Relaxed structures from a DFT study of these cases:
- an As dangling bond (backed by one As, one Ga and one In) with S in place of the As near the interface of Al2O3 on As-terminated In0.5Ga0.5As(001)
- an As dangling bond (backed by one As, one Ga and one In) near the interface of Al2O3 on As-terminated In0.5Ga0.5As(001)

They can include metastable forms and reference structures, such as a clean host or a free molecule. Learned potentials proposed many of the starting structures, and made any amorphous part.

A periodic cell (Al58As55Ga24H3In24O81S, charge -1, net moment 1 μB), relaxed in HSE06:
246
Lattice="11.849 0 0 0 11.7451 0 -0.5169 -0.4714 31.2563" pbc="T T T"
As 0.942 0.745 0.22
As 7.946 2.081 0.225
As 4.152 4.715 0.19
As 8.118 7.739 0.267
As 10.645 4.815 0.392
H 5.252 5.744 0.397
As 0.652 6.484 0.487
As 3.459 9.336 0.628
As 9.594 9.688 0.653
In 11.802 2.748 1.573
In 5.782 8.719 1.563
Ga 2.652 11.461 1.607
Ga 8.517 0.001 1.749
In 5.713 2.933 1.679
Ga 2.62 5.705 1.889
Ga 9.004 5.921 1.86
In 11.687 8.592 1.887
As 4.11 1.294 3.021
As 10.083 1.375 3.116
As 7.377 4.401 3.115
As 4.183 7.179 3.18
As 7.244 10.169 3.212
As 1.411 4.113 3.299
As 1.387 10.118 3.304
As 10.136 7.269 3.519
Ga 8.684 2.816 4.594
Ga 2.838 2.712 4.688
In 5.706 5.705 4.702
Ga 2.8 8.621 4.689
In 11.58 11.601 4.681
In 5.651 11.652 4.662
In 11.718 5.633 4.796
Ga 8.643 8.738 4.778
As 1.407 1.279 6.138
As 7.313 1.348 6.101
As 4.167 4.188 6.178
As 10.024 4.214 6.174
As 1.451 7.165 6.194
As 7.272 7.215 6.174
As 4.124 10.132 6.157
As 10.03 10.167 6.219
Ga 8.658 -0.104 7.64
In 11.666 2.757 7.628
Ga 2.792 5.673 7.646
Ga 8.667 5.738 7.622
In 11.655 8.639 7.637
Ga 2.747 11.564 7.644
In 5.753 2.755 7.676
In 5.706 8.682 7.677
As 4.136 1.274 9.117
As 10.054 1.32 9.103
As 1.399 4.229 9.11
As 7.316 4.281 9.115
As 4.133 7.154 9.11
As 10.043 7.181 9.105
As 1.381 10.112 9.119
As 7.314 10.162 9.123
In 11.639 -0.149 10.596
Ga 2.769 2.746 10.585
Ga 8.707 2.818 10.559
In 5.713 5.717 10.633
In 11.618 5.68 10.583
Ga 2.732 8.592 10.57
Ga 8.694 8.688 10.59
In 5.725 -0.159 10.652
As 7.345 1.393 12.038
As 1.339 7.146 12.045
As 4.126 10.027 12.017
As 1.374 1.323 12.067
As 4.121 4.205 12.075
As 10.075 4.194 12.094
As 7.34 7.197 12.054
As 10.068 10.143 12.083
Ga 2.733 11.492 13.438
Ga 8.746 -0.021 13.515
Ga 2.663 5.624 13.515
Ga 8.718 5.719 13.511
In 5.778 2.814 13.599
In -0.208 8.635 13.571
In 5.717 8.606 13.568
In -0.174 2.771 13.654
As 4.089 1.242 14.828
As 7.27 10.309 14.839
As 4.059 7.051 14.909
As 9.98 7.2 15.023
As 1.414 10.095 14.993
As 7.319 4.394 15.085
As 10.143 1.29 15.178
As 1.331 4.279 15.178
Ga 8.571 8.872 16.312
In 5.542 -0.211 16.421
Ga 2.698 2.528 16.423
Ga 2.806 8.569 16.418
Ga 8.74 2.926 16.473
In 5.491 5.659 16.607
In -0.136 6.03 16.652
In -0.176 11.361 16.727
As 6.497 7.944 17.524
H 8.421 0.288 17.717
As 7.331 1.346 17.743
As 2.065 0.56 17.787
As 4.55 3.429 17.767
S 1.518 7.384 17.892
As 10.273 9.458 17.935
As 4.631 9.568 17.899
As 10.039 4.579 18.223
Al 3.002 3.978 19.422
O 9.641 -0.201 19.748
O 1.401 4.645 19.763
O 6.891 5.896 19.821
Al -0.174 3.767 19.864
Al 6.93 7.849 19.901
O 0.003 1.988 19.977
Al 8.648 5.717 19.965
Al 1.57 1.073 20.086
Al 7.484 1.746 20.161
O 6.955 9.618 20.174
O 4.537 0.378 20.312
O 8.767 7.487 20.413
Al 10.414 1.09 20.509
O 9.139 2.363 20.517
O 3.828 5.193 20.523
Al 8.357 10.669 20.458
Al 5.633 10.826 20.577
Al 4.522 2 20.714
O 2.753 2.519 20.676
O 6.131 2.808 20.694
O 7.147 0.166 20.904
Al 5.481 5.761 20.86
Al 2.123 5.898 20.966
O 5.473 7.522 21.09
O 1.127 -0.086 21.301
O 2.648 7.549 21.416
O 11.156 3.878 21.603
O 8.754 4.973 21.6
O 0.392 6.417 21.581
Al 9.847 8.268 21.648
O -0.305 8.909 21.847
O 9.143 9.9 21.857
Al 9.344 3.343 22.015
Al 4.16 8.336 21.993
O 4.747 10.055 21.996
O 10.499 0.778 22.286
Al 6.199 3.343 22.443
O 6.252 5.144 22.397
Al 1.093 7.873 22.372
Al 0.643 10.417 22.363
O 4.44 2.683 22.476
O 2.017 4.806 22.455
O 7.811 2.569 22.649
Al 0.225 5.011 22.609
Al 2.726 3.225 22.651
Al 7.936 5.916 22.902
O 9.281 7.188 22.98
O 1.926 9.424 23.031
Al 9.737 10.892 23.19
Al 11.437 1.89 23.308
O 1.258 2.478 23.277
Al 4.802 11.001 23.553
O 5.901 0.768 23.744
O 10.11 3.017 23.676
O 4.115 7.752 23.709
O 11.401 10.749 23.812
O 8.473 0.039 24.01
Al 7.48 1.501 24.01
O 3.547 0.538 24.096
O 1.25 7.313 24.074
O 7.093 7.057 24.237
O 6.132 3.174 24.304
O -0.381 5.189 24.302
Al 4.642 1.971 24.404
O 8.333 4.881 24.373
O 6.131 10.025 24.355
Al 2.589 8.589 24.538
O 9.045 9.449 24.513
O 3.238 3.32 24.587
Al 8.812 7.73 24.613
Al 5.395 7.203 24.773
O 3.77 9.995 24.834
Al 9.977 4.315 24.881
Al 7.712 10.458 24.937
O 0.013 1.423 24.974
Al 6.688 4.665 25.075
Al 1.562 2.422 25.167
O 5.115 5.499 25.25
Al 0.837 6.102 25.304
Al -0.113 -0.252 25.373
Al 3.031 -0.27 25.647
O 7.909 1.688 25.8
Al 3.605 4.627 25.782
O 2.493 5.923 25.932
O 1.364 10.768 25.927
O 9.586 7.001 25.953
Al 5.318 9.867 25.97
O 4.949 1.996 26.24
O 1.011 3.704 26.216
O 2.474 1.327 26.258
O 5.329 8.109 26.306
O 2.237 8.46 26.297
O 9.875 3.479 26.436
O 10.354 0.085 26.473
Al 9.533 1.695 26.589
O 7.112 10.265 26.576
Al 6.562 2.367 26.733
O 6.828 4.128 26.729
O 0.318 6.722 26.895
O 4.418 11.127 26.864
Al 10.611 7.565 27.229
O 11.159 9.268 27.258
Al 1.151 9.576 27.323
O 3.521 3.873 27.433
Al 2.165 7.009 27.45
Al 3.515 2.054 27.509
Al 1.126 3.67 27.952
Al 5.217 7.637 28.037
Al 10.645 10.849 27.97
O 3.844 6.547 28.242
Al 7.699 10.04 28.236
Al 9.704 3.731 28.287
Al 6.767 4.867 28.328
O 6.907 2.05 28.4
O 9.384 1.958 28.358
O 6.598 6.6 28.418
O 8.403 8.488 28.387
O 0.483 11.139 28.371
O 1.866 2.143 28.599
O 1.797 8.469 28.638
Al 4.762 11.238 28.623
O 11.369 4.118 28.658
O 8.474 4.934 28.743
O 1.698 5.298 28.693
O 9.06 11.138 28.688
O 10.356 6.773 28.819
O 4.719 9.175 28.775
O 4.465 1.356 28.877
Al 3.625 4.905 28.954
O 6.558 11.196 28.987
Al 8.449 6.878 29.087
Al 8.004 0.828 29.178
O 5.436 4.118 29.199
O 2.998 11.056 29.188
Al 1.571 0.474 29.339
Al -0.068 5.743 29.324
Al 3.077 9.292 29.575
Al 5.679 2.373 29.674
H 9.49 9.435 30.48

A periodic cell (Al58As55Ga24H3In24O81S, charge -2), relaxed in HSE06:
246
Lattice="11.849 0 0 0 11.7451 0 -0.5169 -0.4714 31.2563" pbc="T T T"
As 0.908 0.703 0.187
As 7.988 2.049 0.174
As 4.184 4.739 0.219
As 8.112 7.743 0.238
As 10.638 4.826 0.423
H 5.282 5.766 0.442
As 0.648 6.492 0.525
As 3.426 9.311 0.611
As 9.589 9.686 0.629
In 5.759 8.723 1.548
In 11.794 2.726 1.552
In 5.735 2.922 1.645
Ga 2.631 11.447 1.585
Ga 8.515 0 1.719
Ga 2.627 5.709 1.899
Ga 8.988 5.932 1.866
In 11.669 8.607 1.894
As 4.103 1.295 2.991
As 10.072 1.37 3.107
As 7.368 4.397 3.108
As 4.172 7.19 3.19
As 7.231 10.175 3.19
As 1.402 4.103 3.284
As 1.374 10.126 3.307
As 10.115 7.284 3.523
Ga 8.675 2.817 4.588
In 5.633 11.654 4.643
Ga 2.83 2.71 4.675
In 5.692 5.701 4.697
Ga 2.784 8.628 4.694
In 11.562 11.606 4.684
In 11.704 5.63 4.778
Ga 8.618 8.751 4.778
As 1.391 1.288 6.132
As 7.29 1.355 6.089
As 4.146 4.192 6.173
As 10.007 4.221 6.166
As 1.426 7.168 6.186
As 7.248 7.223 6.169
As 4.106 10.144 6.153
As 10.002 10.181 6.222
Ga 8.626 -0.087 7.646
In 11.647 2.766 7.626
Ga 2.767 5.68 7.646
Ga 8.644 5.747 7.617
In 11.629 8.645 7.633
Ga 2.724 11.574 7.643
In 5.732 2.76 7.674
In 5.68 8.688 7.677
As 4.108 1.286 9.113
As 10.025 1.341 9.104
As 1.372 4.241 9.109
As 7.289 4.294 9.109
As 4.101 7.167 9.111
As 10.012 7.193 9.097
As 1.35 10.126 9.111
As 7.272 10.181 9.124
In 11.608 -0.135 10.599
Ga 2.741 2.755 10.59
Ga 8.677 2.84 10.572
In 5.685 5.73 10.636
In 11.581 5.69 10.582
Ga 2.695 8.608 10.576
Ga 8.659 8.708 10.585
In 5.675 -0.147 10.671
As 7.315 1.401 12.035
As 1.291 7.166 12.037
As 7.309 7.223 12.045
As 4.059 10.052 12.037
As 1.337 1.34 12.07
As 4.09 4.216 12.071
As 10.036 4.227 12.107
As 10.028 10.161 12.074
Ga 8.709 -0.009 13.532
Ga 2.618 5.64 13.502
Ga 8.691 5.776 13.536
Ga 2.653 11.503 13.488
In 5.755 2.826 13.6
In 5.687 8.638 13.562
In 11.589 8.653 13.575
In -0.212 2.788 13.662
As 4.067 1.248 14.822
As 4.004 7.095 14.863
As 7.248 10.308 14.854
As 7.291 4.431 15.065
As 9.922 7.274 15.067
As 1.285 10.127 15.052
As 10.113 1.299 15.182
As 1.283 4.315 15.167
In 5.526 -0.204 16.429
Ga 2.663 2.555 16.391
Ga 2.761 8.607 16.396
Ga 8.476 8.893 16.436
Ga 8.724 2.964 16.451
In 5.417 5.682 16.548
In -0.172 6.098 16.66
In 11.516 11.353 16.888
As 6.418 7.91 17.543
As 2.021 0.538 17.693
As 7.311 1.41 17.72
As 4.538 3.471 17.684
H 8.417 0.347 17.785
S 1.523 7.397 17.875
As 4.583 9.568 17.881
As 10.051 4.613 18.22
As 9.893 9.673 18.222
Al 3.044 3.964 19.407
O 1.461 4.686 19.761
O 6.892 5.809 19.794
O 0.054 2.104 19.858
Al -0.128 3.88 19.864
Al 6.939 7.777 19.915
Al 1.588 1.121 19.968
Al 8.645 5.637 19.995
Al 7.479 1.742 20.122
O 6.949 9.527 20.154
Al 8.527 10.464 20.244
O 4.656 0.33 20.378
O 9.124 2.39 20.431
O 2.809 2.457 20.485
O 3.852 5.156 20.537
O 8.732 7.387 20.493
Al 10.535 1.309 20.587
Al 5.776 10.793 20.599
O 10.008 -0.303 20.73
O 7.337 0.08 20.712
Al 4.497 1.935 20.8
O 6.113 2.733 20.755
Al 5.504 5.69 20.854
Al 2.177 5.888 20.985
O 5.504 7.446 21.097
O 1.065 0.002 21.187
O 2.691 7.558 21.396
O 11.228 3.907 21.625
O 8.746 4.874 21.613
O 0.447 6.435 21.561
Al 9.793 8.226 21.744
O -0.333 8.9 21.807
Al 4.222 8.314 21.966
O 8.944 9.735 21.953
O 4.818 10.021 21.988
Al 9.401 3.258 22.092
Al 0.611 10.457 22.211
Al 1.113 7.928 22.301
O 10.425 1.416 22.38
O 6.248 5.082 22.39
O 4.376 2.679 22.511
Al 6.222 3.283 22.484
O 2.033 4.817 22.5
Al 0.229 5.086 22.635
Al 9.746 11.263 22.554
O 7.847 2.503 22.687
Al 2.761 3.315 22.935
Al 7.913 5.854 22.874
O 1.907 9.509 22.94
O 9.317 7.061 23.045
Al 11.404 2.257 23.524
O 1.294 2.498 23.485
Al 4.858 10.987 23.525
O 11.296 10.99 23.499
O 5.944 0.764 23.689
O 4.117 7.762 23.689
O 10.109 3.388 23.82
O 8.564 -0.117 23.861
Al 7.579 1.343 23.969
O 1.301 7.412 24.021
O 3.595 0.542 24.106
O 7.05 7.06 24.2
O 6.083 3.184 24.315
O -0.256 5.291 24.342
O 6.197 10.016 24.322
Al 4.694 1.943 24.438
O 8.237 4.942 24.416
Al 2.603 8.667 24.454
O 3.286 3.332 24.707
Al 8.783 7.492 24.695
Al 5.386 7.225 24.771
O 3.81 10.006 24.781
Al 7.858 10.293 24.865
O 9.07 9.121 24.987
O -0.175 1.533 25.133
Al 6.638 4.655 25.093
Al 9.947 4.705 25.068
Al -0.237 -0.254 25.164
Al 1.536 2.391 25.331
O 5.105 5.532 25.305
Al 0.908 6.244 25.268
Al 3.023 -0.303 25.607
O 8.018 1.669 25.707
O 1.272 10.771 25.739
Al 3.63 4.649 25.872
O 2.511 5.941 25.945
O 9.705 6.543 25.904
Al 5.395 9.895 25.939
O 2.256 8.505 26.23
O 2.492 1.264 26.307
O 5.013 1.918 26.257
O 5.346 8.134 26.309
O 10.303 -0.02 26.371
O 1.042 3.655 26.366
Al 9.704 1.734 26.451
O 9.881 3.575 26.472
O 7.132 10.329 26.523
Al 6.656 2.311 26.667
O 6.818 4.085 26.734
O 0.371 6.757 26.885
O 4.399 11.067 26.858
Al 10.602 7.478 27.199
O 11.16 9.187 27.215
Al 1.127 9.579 27.224
Al 2.192 7.071 27.416
Al 3.578 2.013 27.527
O 3.591 3.844 27.48
Al 10.659 10.797 27.853
Al 5.219 7.62 28.028
Al 1.119 3.604 28.08
Al 7.755 9.977 28.138
O 3.83 6.533 28.239
O 8.458 8.386 28.227
O 9.471 1.889 28.262
O 6.984 1.984 28.341
Al 9.711 3.688 28.277
Al 6.767 4.821 28.331
O 0.507 11.107 28.273
O 6.588 6.56 28.411
O 1.813 8.493 28.576
Al 4.802 11.178 28.609
O 1.919 2.091 28.654
O 9.114 11.048 28.656
O 11.361 4.053 28.761
O 8.472 4.892 28.761
O 1.703 5.216 28.788
O 10.376 6.706 28.803
O 4.725 9.142 28.8
O 4.532 1.298 28.877
Al 3.609 4.891 28.987
O 6.612 11.113 28.953
Al 8.085 0.76 29.091
Al 8.461 6.825 29.065
O 5.484 4.054 29.243
O 3.022 11.041 29.199
Al 1.577 0.414 29.312
Al -0.064 5.69 29.379
Al 5.77 2.307 29.625
Al 3.071 9.282 29.557
H 9.492 9.442 30.459
